Relaxed structures from a DFT study of a regular O atom near the interface of amorphous HfO2 on amorphous In2O3

They can include metastable forms and reference structures, such as a clean host or a free molecule. Learned potentials proposed many of the starting structures, and made any amorphous part.

A reaction's end (HHf40In52O158, charge +1), relaxed in r2SCAN:
251
Lattice="11 0 0 0 11 0 0 0 26.2338" pbc="T T T"
O 10.885 9.493 0.008
Hf 7.718 8.152 0.198
Hf 5.579 5.481 0.321
O 9.527 7.154 0.258
O 5.847 9.473 0.252
O 10.995 4.58 0.401
In 1.812 5.703 0.542
O 3.897 6.459 0.532
In 9.843 0.238 0.625
O 1.069 0.829 0.576
O 7.734 0.884 0.745
O 2.72 3.683 0.993
O 2.799 9.66 1.124
In 5.729 0.343 1.384
In 0.764 2.916 1.414
In 4.341 8.293 1.427
O 3.777 1.267 1.59
O 6.51 7.206 1.663
O 8.659 9.341 1.664
O 9.909 1.993 1.889
In 10.702 8.314 1.889
In 7.923 2.846 2.032
O 5.569 4.604 2.1
O 1.48 7.22 2.078
In 2.122 0.138 2.453
O 6.09 2.013 2.65
In 4.18 3.057 2.694
O 0.981 4.73 2.91
O 8.221 4.675 3.095
O 0.186 10.176 3.059
O 5.607 10.139 3.214
O 1.367 1.938 3.297
In 7.465 9.123 3.315
O 4.249 7.463 3.404
In 6.454 5.923 3.463
In 10.129 5.341 3.617
O 9.983 7.464 3.75
In 2.349 6.407 3.771
In 10.29 1.408 3.906
O 8.246 1.934 4.081
O 3.488 4.472 4.178
O 7.103 7.554 4.531
O 2.653 10.517 4.507
In 6.329 0.902 4.55
O 4.327 1.936 4.653
In 1.556 3.584 4.663
O 10.408 3.401 4.796
In 4.209 8.998 4.867
O 7.853 10.365 4.944
In 0.749 9.534 5.014
O 2.216 8.014 5.274
In 8.251 3.56 5.45
O 6.377 4.947 5.42
O 1.252 5.571 5.555
O 10.708 0.447 5.691
O 9.178 5.48 5.657
In 8.889 7.508 5.681
In 4.775 3.634 5.82
In 3.163 0.822 6.133
O 6.681 2.318 6.224
O 5.058 10.619 6.198
O 1.835 2.553 6.459
O 10.316 8.871 6.474
In 8.972 10.555 6.643
O 4.578 7.827 6.671
In 10.72 4.926 6.964
In 2.579 6.699 6.985
O 4.116 5.12 7.222
In 5.974 6.223 7.165
O 7.482 7.786 7.233
In 0.3 1.584 7.524
O 4.196 2.261 7.501
O 9.639 3.1 7.455
O 1.849 10.889 7.629
In 5.962 1.225 7.844
In 5.696 9.229 7.882
O 1.493 5.009 8.137
O 7.385 10.662 8.068
O 9.975 6.399 8.294
O 10.088 0.106 8.388
In 2.9 3.581 8.481
O 1.634 7.688 8.55
In 0.354 9.298 8.579
O 7.177 5.053 8.662
In 8.208 7.144 9.136
O 4.674 10.84 9.072
O 5.896 7.606 9.239
In 8.72 3.539 9.334
O 1.455 2.165 9.361
In 2.641 0.354 9.614
O 6.636 2.187 9.596
In 0.625 6.095 9.681
O 9.536 8.843 9.69
In 8.625 10.83 9.981
O 3.959 4.182 10.143
O 10.378 4.444 10.127
In 5.952 4.106 10.164
H 5.722 6.316 10.508
O 1.314 10 10.45
O 9.331 1.841 10.62
O 6.726 10.066 10.85
In 5.543 0.785 10.918
In 0.352 2.9 11.093
O 7.87 7.344 11.233
In 5.614 8.299 11.218
O 3.578 1.188 11.343
O 7.721 4.215 11.322
O 3.593 7.513 11.278
O 5.687 5.924 11.415
O 0.462 7.176 11.432
O 1.657 4.747 11.527
In 9.682 8.293 11.81
In 3.601 5.465 11.914
In 1.968 8.633 11.883
O 9.061 10.326 12.053
In 8.305 2.576 12.447
O 6.718 1.218 12.534
O 0.972 1.619 12.729
In 7.724 5.846 12.708
O 10.221 3.699 12.896
In 0.221 5.528 12.927
O 4.525 3.778 13.018
In 3.054 2.326 13.059
O 5.833 8.796 13.217
In 10.551 0.026 13.289
O 0.202 9.056 13.286
In 7.268 10.32 13.288
O 9.513 6.799 13.385
O 3.128 9.139 13.538
O 9.291 1.565 14.025
O 3.95 6.137 14.082
O 7.245 3.528 14.183
O 1.648 3.92 14.191
O 6.658 6.076 14.454
O 3.692 1.075 14.595
Hf 0.14 2.676 14.609
O 0.791 6.444 14.727
Hf 4.514 8.133 14.714
O 8.753 9.303 14.689
Hf 5.426 4.339 14.777
In 2.28 10.492 14.839
O 0.524 0.574 15.125
Hf 10.471 8.061 15.129
O 6.936 0.394 15.171
Hf 2.452 5.534 15.498
Hf 7.971 2.242 15.634
O 9.709 3.662 15.662
O 1.234 8.858 15.701
O 6.17 8.442 15.822
O 3.63 3.893 15.888
O 3.885 9.79 16.074
Hf 4.957 0.661 16.198
O 9.248 6.555 16.227
O 5.93 2.638 16.253
O 3.367 7.206 16.308
Hf 7.183 6.878 16.394
Hf 8.119 10.108 16.503
O 9.174 0.865 16.603
O 0.924 2.476 16.592
O 5.757 5.389 16.639
O 10.079 9.387 16.897
Hf 9.412 4.779 17.291
O 1.772 5.085 17.35
Hf 0.123 0.797 17.405
Hf 2.295 8.547 17.378
O 8.064 3.263 17.489
O 6.273 10.743 17.479
O 3.693 1.208 17.623
Hf 2.594 3.156 17.64
O 7.846 8.385 17.73
O 1.556 10.443 17.855
Hf 6.263 4.033 17.981
O 0.687 7.506 18.113
O 7.661 5.662 18.218
O 4.418 3.506 18.532
O 10.634 4.48 18.778
Hf 9.952 8.636 18.815
O 8.508 10.384 18.812
O 1.521 1.7 18.938
O 10.107 1.574 19.041
Hf 6.59 9.685 19.118
O 3.189 9.061 19.19
Hf 2.949 0.174 19.368
Hf 1.232 5.849 19.362
O 5.855 7.853 19.366
O 2.15 3.916 19.624
O 3.171 6.291 19.564
O 9.076 7.208 19.889
O 4.983 10.727 19.906
Hf 0.259 2.949 20.13
O 6.165 4.482 20.066
Hf 7.164 6.416 20.205
O 10.533 9.917 20.24
Hf 8.96 0.611 20.424
Hf 4.116 3.691 20.512
Hf 4.05 7.691 20.506
O 7.226 1.805 20.588
O 0.524 7.436 20.634
O 3.699 1.723 20.757
O 7.207 10.247 21.049
O 0.308 4.925 21.177
O 1.955 10.765 21.201
O 9.6 2.5 21.339
O 8.451 5.144 21.28
Hf 5.642 0.788 21.527
O 5.5 6.658 21.503
Hf 0.872 9.11 21.724
Hf 7.474 3.496 21.823
Hf 9.919 6.541 21.83
O 1.112 2.479 21.984
O 3.215 4.725 21.977
O 7.819 7.6 21.983
O 2.804 8.073 22.039
O 5.393 2.866 22.137
O 9.344 0.128 22.367
O 10.032 8.533 22.63
O 4.275 10.942 22.726
Hf 2.483 1.069 22.821
Hf 8.063 9.563 22.874
Hf 1.335 4.452 23.015
O 6.485 4.785 23.198
O 0.663 6.466 23.205
Hf 10.245 1.791 23.283
Hf 6.511 6.804 23.373
O 6.802 0.325 23.511
O 8.225 2.778 23.51
Hf 4.462 4.399 23.607
O 6.179 8.835 23.633
O 0.825 0.604 23.815
O 3.014 2.823 23.812
O 1.176 9.045 23.813
O 9.218 6.287 23.887
O 10.77 3.662 23.997
O 4.584 6.435 23.965
Hf 2.647 7.316 23.999
O 2.513 5.234 24.506
Hf 5.045 10.307 24.527
Hf 10.489 7.877 24.675
O 8.599 9.018 24.793
O 3.148 0.425 24.869
O 3.547 8.913 24.909
O 9.372 1.123 25.019
Hf 7.447 1.771 25.095
In 9.409 4.751 25.318
O 6.899 6.559 25.424
O 4.989 3.884 25.506
O 5.497 1.13 25.58
O 1.3 7.389 25.6
Hf 1.801 10.075 25.565
In 3.55 2.242 25.872
O 7.846 3.603 26.186

A reaction's end (HHf40In52O158, charge +1), relaxed in r2SCAN:
251
Lattice="11 0 0 0 11 0 0 0 26.2338" pbc="T T T"
O 10.882 9.501 0.007
Hf 7.726 8.161 0.206
Hf 5.619 5.447 0.327
O 9.533 7.16 0.258
O 5.849 9.463 0.257
O 0.01 4.587 0.378
In 1.827 5.705 0.515
O 3.933 6.428 0.535
In 9.847 0.249 0.622
O 1.075 0.836 0.57
O 7.737 0.891 0.741
O 2.73 3.682 0.996
O 2.795 9.658 1.119
In 5.744 0.332 1.393
In 0.764 2.933 1.413
In 4.336 8.285 1.385
O 3.79 1.26 1.59
O 6.574 7.199 1.696
O 8.664 9.349 1.676
O 9.914 2.004 1.883
In 10.702 8.316 1.889
In 7.931 2.848 2.042
O 5.611 4.59 2.113
O 1.475 7.213 2.062
In 2.125 0.144 2.441
O 6.104 2.002 2.657
In 4.195 3.056 2.686
O 0.977 4.726 2.903
O 0.192 10.177 3.05
O 8.251 4.657 3.16
O 5.647 10.124 3.219
O 1.368 1.941 3.288
In 7.505 9.092 3.349
O 4.263 7.466 3.361
In 6.49 5.937 3.465
In 10.161 5.371 3.679
In 2.369 6.403 3.738
O 9.961 7.487 3.769
In 10.309 1.413 3.904
O 8.266 1.901 4.079
O 3.488 4.495 4.159
O 2.663 10.521 4.489
In 6.338 0.891 4.557
O 4.319 1.963 4.629
O 7.123 7.547 4.616
In 1.568 3.581 4.653
O 10.414 3.414 4.809
In 4.227 9.022 4.802
In 0.763 9.533 5
O 7.867 10.337 4.981
O 2.225 8.005 5.238
In 8.261 3.574 5.405
O 6.379 4.964 5.391
O 1.224 5.566 5.532
O 10.745 0.444 5.682
O 9.18 5.49 5.732
In 4.77 3.665 5.793
In 8.91 7.521 5.756
In 3.185 0.835 6.114
O 5.085 10.671 6.133
O 6.683 2.365 6.179
O 1.833 2.532 6.434
O 10.34 8.881 6.485
O 4.637 7.889 6.574
In 9.017 10.596 6.647
In 2.578 6.678 6.926
In 10.749 4.846 6.997
In 5.996 6.28 7.068
O 4.156 5.173 7.2
O 9.625 3.033 7.438
O 7.463 7.842 7.407
In 0.34 1.557 7.541
O 4.21 2.309 7.454
O 1.889 10.864 7.613
In 5.725 9.334 7.801
In 6.012 1.359 7.852
O 7.41 10.753 8.049
O 1.568 4.977 8.102
O 10.205 6.483 8.214
O 10.141 0.063 8.403
In 2.975 3.581 8.531
O 7.241 5.199 8.603
O 1.797 7.674 8.577
In 0.418 9.232 8.572
O 4.715 10.931 8.972
In 8.447 7.015 9.107
O 5.325 7.663 9.155
In 8.688 3.404 9.328
H 4.363 7.551 9.294
O 1.511 2.149 9.363
In 2.671 0.323 9.594
O 6.641 2.365 9.581
In 0.775 6.033 9.706
O 9.614 8.801 9.694
O 10.414 4.378 9.932
In 8.643 10.74 9.974
O 4.036 4.224 10.161
In 6.03 4.452 10.187
O 1.367 9.954 10.438
O 9.345 1.76 10.63
O 6.699 9.906 10.728
In 5.611 0.715 10.828
In 0.346 2.903 11.064
O 7.893 7.259 11.119
O 3.645 1.094 11.308
O 7.834 4.225 11.268
O 3.577 7.426 11.263
In 5.733 7.997 11.267
O 0.461 7.141 11.428
O 1.661 4.739 11.487
O 5.744 5.882 11.746
In 9.682 8.246 11.812
In 1.989 8.59 11.889
In 3.651 5.412 11.974
O 9.029 10.261 12.056
In 8.28 2.554 12.41
O 6.747 1.131 12.46
O 0.99 1.618 12.711
In 7.687 5.789 12.748
O 10.223 3.682 12.836
In 0.228 5.509 12.945
In 3.08 2.198 12.995
O 4.438 3.707 13.107
O 5.846 8.728 13.226
In 10.529 0.017 13.269
O 0.2 9.05 13.282
In 7.244 10.265 13.301
O 9.481 6.777 13.371
O 3.124 9.094 13.558
O 9.281 1.567 13.995
O 7.206 3.517 14.119
O 1.566 3.998 14.214
O 3.983 6.106 14.161
O 3.674 1.03 14.593
Hf 0.132 2.676 14.591
O 6.728 6.045 14.574
O 0.785 6.493 14.714
O 8.743 9.304 14.703
Hf 5.39 4.355 14.801
Hf 4.515 8.123 14.751
In 2.258 10.461 14.84
O 0.512 0.57 15.102
Hf 10.457 8.07 15.138
O 6.914 0.398 15.154
Hf 2.419 5.54 15.517
Hf 7.95 2.257 15.596
O 9.689 3.675 15.62
O 1.209 8.865 15.726
O 3.587 3.895 15.915
O 6.164 8.449 15.862
O 3.873 9.787 16.088
Hf 4.938 0.66 16.199
O 5.909 2.652 16.231
O 9.258 6.576 16.258
O 3.337 7.217 16.331
Hf 7.168 6.872 16.437
Hf 8.104 10.127 16.507
O 9.149 0.89 16.582
O 0.898 2.469 16.584
O 5.705 5.398 16.697
O 10.077 9.451 16.913
Hf 9.413 4.776 17.273
Hf 0.094 0.788 17.397
O 8.047 3.276 17.448
O 1.723 5.091 17.358
Hf 2.276 8.553 17.401
O 6.26 10.755 17.477
O 3.674 1.215 17.619
Hf 2.57 3.16 17.641
O 7.865 8.406 17.753
O 1.548 10.454 17.862
Hf 6.25 4.029 17.992
O 0.659 7.522 18.13
O 7.666 5.653 18.23
O 4.402 3.492 18.54
O 10.608 4.479 18.786
Hf 9.922 8.649 18.808
O 8.482 10.418 18.813
O 1.504 1.708 18.941
O 10.092 1.577 19.037
Hf 6.576 9.701 19.122
O 3.182 9.075 19.203
Hf 2.934 0.188 19.367
Hf 1.207 5.856 19.369
O 5.849 7.861 19.36
O 2.134 3.926 19.629
O 3.148 6.304 19.556
O 9.072 7.211 19.899
O 4.974 10.752 19.9
Hf 0.245 2.952 20.129
O 6.149 4.49 20.072
Hf 7.159 6.423 20.205
O 10.508 9.921 20.242
Hf 8.946 0.623 20.428
Hf 4.099 3.697 20.514
Hf 4.041 7.691 20.502
O 7.212 1.818 20.592
O 0.522 7.436 20.653
O 3.681 1.732 20.77
O 7.191 10.257 21.056
O 0.293 4.931 21.183
O 1.939 10.776 21.2
O 9.587 2.507 21.34
O 8.436 5.152 21.29
Hf 5.629 0.8 21.527
O 5.496 6.667 21.5
Hf 0.859 9.12 21.72
Hf 7.459 3.507 21.83
Hf 9.909 6.549 21.835
O 1.101 2.487 21.987
O 3.202 4.738 21.98
O 7.812 7.61 21.987
O 2.8 8.084 22.034
O 5.38 2.876 22.143
O 9.333 0.137 22.372
O 10.025 8.541 22.636
O 4.269 10.944 22.725
Hf 2.473 1.075 22.82
Hf 8.058 9.57 22.878
Hf 1.324 4.458 23.016
O 6.473 4.794 23.208
O 0.653 6.471 23.217
Hf 10.238 1.799 23.283
Hf 6.501 6.814 23.374
O 6.797 0.337 23.52
O 8.214 2.792 23.517
Hf 4.45 4.408 23.61
O 6.176 8.845 23.634
O 0.816 0.613 23.815
O 3.003 2.83 23.816
O 1.176 9.055 23.806
O 9.208 6.298 23.892
O 4.571 6.446 23.948
O 10.756 3.671 23.993
Hf 2.644 7.326 23.986
O 2.507 5.242 24.512
Hf 5.041 10.315 24.524
Hf 10.488 7.884 24.675
O 8.599 9.029 24.797
O 3.143 0.424 24.863
O 3.551 8.911 24.914
O 9.367 1.143 25.023
Hf 7.437 1.778 25.097
In 9.406 4.759 25.319
O 6.886 6.579 25.43
O 4.991 3.876 25.504
O 5.494 1.125 25.59
O 1.311 7.413 25.599
Hf 1.798 10.073 25.563
In 3.544 2.234 25.874
O 7.825 3.633 26.203

A reaction's end (HHf40In52O158, charge +1), relaxed in r2SCAN:
251
Lattice="11 0 0 0 11 0 0 0 26.2338" pbc="T T T"
O 10.873 9.497 -0.002
Hf 7.706 8.141 0.22
Hf 5.589 5.486 0.345
O 9.522 7.153 0.263
O 5.83 9.473 0.252
O 10.999 4.572 0.391
In 1.814 5.695 0.546
O 3.896 6.452 0.512
O 1.042 0.847 0.572
In 9.83 0.238 0.662
O 7.727 0.871 0.752
O 2.708 3.685 1
O 2.786 9.686 1.108
In 5.718 0.343 1.393
In 0.742 2.919 1.423
In 4.303 8.29 1.416
O 3.769 1.28 1.6
O 6.475 7.19 1.638
O 8.654 9.329 1.674
O 9.869 2.007 1.93
In 10.717 8.303 1.885
In 7.901 2.912 2.058
O 5.579 4.601 2.121
O 1.518 7.232 2.054
In 2.099 0.156 2.45
O 6.093 2.012 2.649
In 4.181 3.071 2.701
O 0.967 4.751 2.918
O 8.25 4.814 2.916
O 0.186 10.168 3.012
O 5.595 10.169 3.234
O 1.333 1.954 3.295
In 7.465 9.198 3.337
O 4.242 7.486 3.396
In 6.478 5.943 3.479
In 10.109 5.349 3.627
In 2.338 6.43 3.779
O 10.107 7.491 3.806
In 10.24 1.505 3.962
O 8.205 2.112 4.156
O 3.492 4.495 4.172
O 7.188 7.581 4.49
O 2.632 10.541 4.501
In 6.317 0.97 4.578
O 4.324 1.972 4.675
In 1.572 3.603 4.654
O 10.432 3.454 4.877
In 4.191 9.021 4.857
O 7.873 10.487 4.917
In 0.717 9.532 4.963
O 2.209 8.041 5.271
O 6.372 4.973 5.441
O 9.173 5.492 5.64
O 1.3 5.583 5.586
O 10.677 0.473 5.686
In 8.223 3.597 5.659
In 8.939 7.517 5.698
In 4.752 3.671 5.847
In 3.133 0.842 6.13
O 5.045 10.641 6.202
O 6.617 2.35 6.304
O 1.809 2.538 6.418
O 10.341 8.92 6.478
O 4.592 7.808 6.628
In 8.959 10.561 6.656
In 10.744 4.907 6.939
In 2.59 6.727 6.987
O 7.524 7.905 7.194
O 4.094 5.126 7.251
In 5.969 6.214 7.287
In 0.277 1.636 7.517
O 9.582 3.138 7.52
O 4.119 2.245 7.568
O 1.828 10.924 7.648
In 5.74 9.22 7.808
In 5.906 1.253 7.904
O 7.377 10.717 8.086
O 1.489 4.978 8.188
O 10.071 6.498 8.16
O 10.101 0.128 8.388
O 7.36 5.185 8.537
In 0.399 9.332 8.549
In 3.004 3.679 8.61
O 1.681 7.716 8.576
In 8.269 7.129 9.056
O 5.923 7.6 9.142
O 4.622 10.741 9.063
O 1.458 2.237 9.367
In 8.506 3.64 9.391
In 2.636 0.444 9.587
In 0.572 6.136 9.633
O 6.551 2.062 9.716
O 9.591 8.85 9.692
In 8.656 10.837 9.958
O 4.164 4.33 10.183
O 10.226 4.563 10.197
O 1.358 10.068 10.468
O 9.323 1.873 10.594
H 6.002 5.688 10.787
In 5.519 0.389 10.875
O 6.839 9.856 10.856
In 0.28 2.958 11.025
O 3.74 1.431 11.244
In 5.592 3.263 11.175
O 7.959 7.204 11.179
In 5.722 8.035 11.168
O 3.61 7.511 11.254
O 7.55 4.085 11.387
O 0.493 7.169 11.423
O 1.67 4.692 11.527
O 5.752 5.905 11.703
In 9.68 8.278 11.788
In 1.988 8.641 11.839
In 3.58 5.524 11.883
O 9.061 10.344 12.055
O 6.636 1.218 12.43
In 8.365 2.488 12.444
O 0.941 1.63 12.671
In 7.782 5.761 12.736
O 10.198 3.707 12.909
In 0.229 5.525 12.889
O 4.551 3.689 12.994
In 2.964 2.316 13.089
In 10.595 0.014 13.248
O 5.82 8.756 13.167
O 0.198 9.035 13.27
In 7.264 10.274 13.278
O 9.53 6.793 13.389
O 3.121 9.136 13.517
O 9.3 1.526 14.032
O 3.991 6.079 14.076
O 7.213 3.461 14.16
O 1.661 3.869 14.184
O 6.743 6.013 14.514
O 3.683 1.049 14.566
Hf 0.12 2.665 14.613
O 0.805 6.41 14.704
Hf 4.517 8.125 14.685
O 8.742 9.264 14.689
Hf 5.447 4.34 14.82
In 2.274 10.462 14.847
O 6.935 0.377 15.13
O 0.535 0.571 15.098
Hf 10.467 8.035 15.116
Hf 2.458 5.515 15.494
Hf 7.965 2.226 15.64
O 9.684 3.649 15.653
O 1.231 8.829 15.694
O 6.16 8.411 15.801
O 3.64 3.869 15.866
O 3.898 9.774 16.051
Hf 4.951 0.646 16.183
O 9.261 6.545 16.24
O 5.932 2.623 16.261
O 3.361 7.194 16.277
Hf 7.184 6.863 16.409
Hf 8.125 10.093 16.491
O 9.172 0.855 16.595
O 0.904 2.464 16.59
O 5.745 5.368 16.663
O 10.085 9.392 16.895
Hf 9.407 4.765 17.295
O 1.781 5.066 17.336
Hf 0.117 0.777 17.409
Hf 2.292 8.522 17.378
O 8.062 3.244 17.495
O 6.277 10.736 17.454
O 3.686 1.194 17.602
Hf 2.588 3.135 17.644
O 7.849 8.384 17.717
O 1.564 10.427 17.836
Hf 6.267 4.013 18.008
O 0.684 7.49 18.106
O 7.664 5.646 18.224
O 4.414 3.486 18.53
O 10.637 4.469 18.768
Hf 9.951 8.629 18.815
O 8.505 10.379 18.808
O 1.522 1.687 18.93
O 10.109 1.56 19.039
Hf 6.588 9.685 19.11
O 3.197 9.056 19.174
Hf 2.95 0.161 19.369
Hf 1.226 5.84 19.365
O 5.857 7.851 19.357
O 3.16 6.299 19.544
O 2.148 3.905 19.617
O 9.059 7.215 19.89
O 4.986 10.728 19.896
Hf 0.258 2.937 20.134
O 6.156 4.474 20.072
Hf 7.157 6.413 20.219
O 10.532 9.914 20.233
Hf 8.956 0.603 20.429
Hf 4.114 3.673 20.518
Hf 4.045 7.686 20.503
O 7.222 1.8 20.586
O 0.51 7.431 20.621
O 3.692 1.71 20.756
O 7.206 10.238 21.043
O 0.306 4.915 21.166
O 1.952 10.754 21.192
O 9.6 2.487 21.338
O 8.452 5.132 21.274
Hf 5.644 0.777 21.537
O 5.491 6.659 21.493
Hf 0.866 9.102 21.724
Hf 7.47 3.489 21.832
Hf 9.913 6.534 21.836
O 1.113 2.471 21.977
O 3.213 4.718 21.967
O 7.811 7.584 21.992
O 2.793 8.071 22.027
O 5.39 2.852 22.138
O 9.337 0.119 22.37
O 10.022 8.527 22.626
O 4.265 10.936 22.723
Hf 2.482 1.067 22.82
Hf 8.051 9.557 22.881
Hf 1.331 4.446 23.012
O 6.473 4.787 23.185
O 0.668 6.462 23.182
Hf 10.236 1.782 23.295
Hf 6.492 6.807 23.383
O 6.792 0.319 23.506
O 8.218 2.763 23.511
Hf 4.453 4.4 23.614
O 6.158 8.836 23.619
O 0.824 0.596 23.814
O 3.006 2.823 23.808
O 1.165 9.041 23.81
O 9.231 6.279 23.89
O 4.566 6.441 23.944
O 10.761 3.659 23.988
Hf 2.631 7.315 23.997
O 2.509 5.229 24.498
Hf 5.034 10.305 24.535
Hf 10.475 7.88 24.68
O 8.574 9.001 24.792
O 3.143 0.436 24.868
O 3.528 8.917 24.904
O 9.374 1.118 25.034
Hf 7.445 1.766 25.115
In 9.404 4.752 25.329
O 6.899 6.55 25.415
O 4.983 3.892 25.51
O 5.492 1.131 25.584
O 1.28 7.37 25.592
Hf 1.782 10.093 25.555
In 3.546 2.25 25.88
O 7.837 3.595 26.178

A reaction's end (HHf40In52O158, charge +1), relaxed in r2SCAN:
251
Lattice="11 0 0 0 11 0 0 0 26.2338" pbc="T T T"
O 10.875 9.504 0
Hf 7.713 8.142 0.212
Hf 5.568 5.495 0.312
O 9.522 7.171 0.275
O 5.823 9.479 0.266
O 10.97 4.579 0.388
In 1.793 5.692 0.549
O 3.875 6.457 0.51
O 1.04 0.857 0.567
In 9.823 0.24 0.653
O 7.716 0.884 0.756
O 2.698 3.69 0.992
O 2.764 9.696 1.11
In 5.705 0.358 1.393
In 0.733 2.924 1.408
In 4.281 8.302 1.386
O 3.76 1.292 1.594
O 6.482 7.186 1.621
O 8.645 9.354 1.667
O 9.873 2.007 1.913
In 10.715 8.328 1.877
In 7.893 2.877 2.04
O 5.566 4.613 2.091
O 1.5 7.24 2.053
In 2.092 0.174 2.441
O 6.075 2.024 2.657
In 4.169 3.09 2.691
O 0.957 4.749 2.893
O 0.176 10.193 3.038
O 8.211 4.718 3.071
O 5.583 10.191 3.241
O 1.331 1.97 3.294
In 7.453 9.218 3.325
In 6.449 5.968 3.435
O 4.24 7.518 3.378
In 10.113 5.356 3.61
O 10.038 7.477 3.74
In 2.341 6.455 3.765
In 10.255 1.48 3.94
O 8.213 2.022 4.12
O 3.472 4.541 4.155
O 7.142 7.596 4.476
O 2.637 10.592 4.505
In 6.298 0.974 4.595
In 1.558 3.624 4.647
O 4.306 2.034 4.661
In 4.193 9.089 4.814
O 10.405 3.456 4.854
O 7.856 10.454 4.943
In 0.743 9.599 5.001
O 2.201 8.069 5.244
O 6.35 5.052 5.417
In 8.217 3.631 5.486
O 1.241 5.614 5.545
In 8.942 7.559 5.622
O 10.685 0.496 5.698
O 9.157 5.525 5.651
In 4.744 3.739 5.829
In 3.157 0.899 6.14
O 5.062 10.738 6.172
O 6.636 2.433 6.259
O 1.799 2.582 6.431
O 10.339 8.927 6.466
O 4.558 7.979 6.617
In 8.959 10.583 6.662
In 10.711 4.918 6.937
In 2.544 6.761 6.958
In 5.94 6.418 7.074
O 7.545 7.956 7.133
O 4.104 5.25 7.2
In 0.278 1.654 7.532
O 4.158 2.358 7.509
O 9.562 3.153 7.519
O 1.848 10.95 7.64
In 5.697 9.364 7.849
In 5.954 1.406 7.926
O 1.478 5.021 8.137
O 7.374 10.808 8.089
O 9.982 6.427 8.233
O 10.096 0.149 8.391
O 1.623 7.723 8.541
In 2.966 3.701 8.563
O 7.233 5.189 8.595
In 0.403 9.375 8.555
In 8.261 7.292 9.024
O 4.659 10.913 9.028
O 5.954 7.639 9.054
H 6.554 5.3 9.282
O 1.47 2.24 9.362
In 8.617 3.559 9.428
In 2.638 0.441 9.613
In 0.572 6.127 9.638
O 6.563 2.265 9.74
O 9.595 8.889 9.677
In 8.633 10.837 9.992
O 4.066 4.338 10.15
O 10.329 4.483 10.171
O 1.35 10.049 10.449
O 9.345 1.83 10.631
O 6.743 9.883 10.806
In 5.544 0.554 10.904
In 0.35 2.918 11.087
In 5.718 3.703 11.129
O 7.952 7.257 11.129
In 5.726 7.921 11.132
O 3.594 7.528 11.185
O 3.648 1.279 11.309
O 7.746 4.157 11.386
O 0.488 7.17 11.414
O 1.682 4.717 11.57
O 5.727 5.835 11.762
In 9.697 8.272 11.788
In 1.996 8.646 11.843
In 3.591 5.565 11.902
O 9.053 10.296 12.059
O 6.742 1.15 12.465
In 8.376 2.503 12.482
O 0.959 1.575 12.713
In 7.673 5.871 12.72
O 10.252 3.661 12.92
In 0.197 5.517 12.891
O 4.599 3.637 12.987
In 3.011 2.285 13.09
O 5.864 8.642 13.162
O 0.223 9.021 13.275
In 7.242 10.217 13.267
In 10.556 10.977 13.301
O 9.501 6.791 13.372
O 3.148 9.082 13.53
O 9.313 1.512 14.056
O 3.984 6.049 14.106
O 7.217 3.433 14.175
O 1.696 3.829 14.2
O 3.694 1.012 14.584
Hf 0.153 2.633 14.622
O 6.749 5.991 14.578
O 0.786 6.374 14.713
Hf 4.546 8.084 14.695
O 8.768 9.265 14.682
Hf 5.45 4.317 14.819
In 2.285 10.426 14.837
O 6.933 0.341 15.146
O 0.544 0.534 15.132
Hf 10.467 8.011 15.127
Hf 2.455 5.484 15.496
Hf 7.972 2.193 15.648
O 9.705 3.62 15.659
O 1.235 8.8 15.698
O 6.191 8.405 15.819
O 3.651 3.846 15.884
O 3.9 9.739 16.064
Hf 4.96 0.617 16.192
O 5.939 2.591 16.276
O 9.257 6.526 16.251
O 3.37 7.162 16.29
Hf 7.18 6.832 16.447
Hf 8.12 10.059 16.494
O 9.173 0.817 16.608
O 0.919 2.44 16.607
O 5.739 5.338 16.696
O 10.082 9.348 16.896
Hf 9.42 4.738 17.29
O 1.787 5.041 17.347
Hf 0.124 0.753 17.411
Hf 2.306 8.501 17.374
O 8.075 3.221 17.495
O 6.28 10.709 17.473
O 3.689 1.163 17.615
Hf 2.601 3.111 17.648
O 7.856 8.359 17.748
O 1.56 10.398 17.851
Hf 6.275 3.978 18.015
O 0.695 7.466 18.111
O 7.676 5.613 18.243
O 4.425 3.446 18.546
O 10.643 4.448 18.774
Hf 9.959 8.605 18.819
O 8.512 10.358 18.818
O 1.526 1.661 18.944
O 10.111 1.544 19.043
Hf 6.595 9.661 19.121
O 3.198 9.029 19.185
Hf 2.952 0.137 19.369
Hf 1.235 5.818 19.362
O 5.858 7.826 19.365
O 2.154 3.881 19.624
O 3.172 6.265 19.558
O 9.073 7.187 19.899
O 4.986 10.705 19.905
Hf 0.262 2.917 20.132
O 6.159 4.455 20.085
Hf 7.164 6.392 20.218
O 10.537 9.894 20.239
Hf 8.96 0.587 20.427
Hf 4.115 3.657 20.522
Hf 4.048 7.662 20.509
O 7.224 1.786 20.588
O 0.522 7.413 20.625
O 3.694 1.691 20.77
O 7.206 10.228 21.052
O 0.31 4.899 21.171
O 1.956 10.735 21.203
O 9.601 2.474 21.342
O 8.453 5.119 21.288
Hf 5.644 0.763 21.534
O 5.496 6.638 21.506
Hf 0.871 9.083 21.724
Hf 7.471 3.475 21.831
Hf 9.922 6.518 21.832
O 1.112 2.451 21.983
O 3.216 4.71 21.972
O 7.813 7.58 21.989
O 2.802 8.049 22.041
O 5.392 2.839 22.147
O 9.344 0.105 22.371
O 10.027 8.511 22.628
O 4.272 10.918 22.727
Hf 2.489 1.053 22.816
Hf 8.058 9.544 22.879
Hf 1.338 4.433 23.011
O 6.48 4.772 23.196
O 0.667 6.448 23.191
Hf 10.244 1.766 23.29
Hf 6.503 6.794 23.378
O 6.798 0.312 23.512
O 8.23 2.768 23.52
Hf 4.458 4.388 23.609
O 6.168 8.824 23.635
O 0.831 0.582 23.824
O 3.005 2.815 23.805
O 1.169 9.027 23.812
O 9.226 6.27 23.892
O 10.773 3.638 23.991
O 4.579 6.424 23.973
Hf 2.636 7.302 24.008
O 2.51 5.22 24.501
Hf 5.037 10.298 24.537
Hf 10.476 7.865 24.68
O 8.586 9.001 24.792
O 3.149 0.43 24.865
O 3.529 8.909 24.921
O 9.368 1.105 25.029
Hf 7.44 1.756 25.103
In 9.393 4.715 25.294
O 6.908 6.548 25.413
O 4.979 3.88 25.509
Hf 1.776 10.099 25.541
O 5.489 1.127 25.58
O 1.276 7.363 25.595
In 3.537 2.249 25.872
O 7.833 3.589 26.182
